Relaxed point defects in BePd (Pm-3m)

Each is one defect in a periodic cell, named by the atoms that it adds and removes. Nearby atoms may have rearranged, and its site needn't be the most stable one. Unless it was free, the lattice is the bulk crystal's, which may come from another functional.

One Pd vacancy (Be32Pd31), relaxed in r2SCAN:
63
Lattice="5.6246 -5.6246 -5.6246 5.6246 5.6246 -5.6246 5.6246 5.6246 5.6246" pbc="T T T"
Be 8.433 -0.004 -8.433
Pd 7.031 -1.422 -7.015
Pd 7.031 1.406 -7.031
Pd 9.859 1.406 -7.046
Be 8.441 0.004 -5.629
Be 8.441 2.808 -5.629
Be 11.245 2.817 -5.621
Be 5.71 -2.897 -5.539
Pd 4.234 -1.422 -4.218
Pd 7.031 -1.396 -4.218
Pd 4.218 1.406 -4.218
Pd 7.031 1.406 -4.218
Pd 9.843 1.406 -4.218
Pd 4.234 4.234 -4.218
Pd 7.031 4.208 -4.218
Pd 9.828 4.234 -4.218
Pd 12.655 4.218 -4.218
Be 5.71 -2.897 -2.897
Be 5.71 5.71 -2.897
Be 8.352 5.71 -2.897
Be 2.808 -2.808 -2.808
Be 2.817 -0.004 -2.816
Be 5.62 0.004 -2.808
Be 8.441 0.004 -2.808
Be 2.817 2.817 -2.816
Be 5.62 2.808 -2.808
Be 8.441 2.808 -2.808
Be 11.245 2.817 -2.816
Be 11.253 5.62 -2.808
Pd 1.406 -1.391 -1.391
Pd 4.218 -1.406 -1.406
Pd 7.031 -1.422 -1.422
Pd 4.203 1.406 -1.391
Pd 7.031 1.406 -1.406
Pd 9.859 1.406 -1.391
Pd 4.218 4.218 -1.406
Pd 7.031 4.234 -1.422
Pd 9.843 4.218 -1.406
Pd 7.031 7.031 -1.396
Pd 9.828 7.031 -1.422
Be 5.629 -0.004 -0.004
Be 8.433 -0.004 -0.004
Be 5.629 2.817 -0.004
Be 8.433 2.817 -0.004
Be 5.62 5.62 0.004
Be 8.441 5.62 0.004
Be 11.245 5.629 -0.004
Be 8.441 8.441 0.004
Be 11.245 8.433 -0.004
Be 0.085 0.085 0.085
Be 2.727 0.085 0.085
Be 2.727 2.727 0.085
Pd 4.229 1.406 1.406
Pd 7.031 1.406 1.406
Pd 9.833 1.406 1.406
Pd 4.203 4.203 1.406
Pd 7.031 4.218 1.406
Pd 7.031 7.031 1.406
Be 2.727 2.727 2.727
Be 5.629 2.817 2.817
Be 5.62 5.62 2.808
Pd 4.218 4.218 4.218
Pd 7.031 7.031 4.208
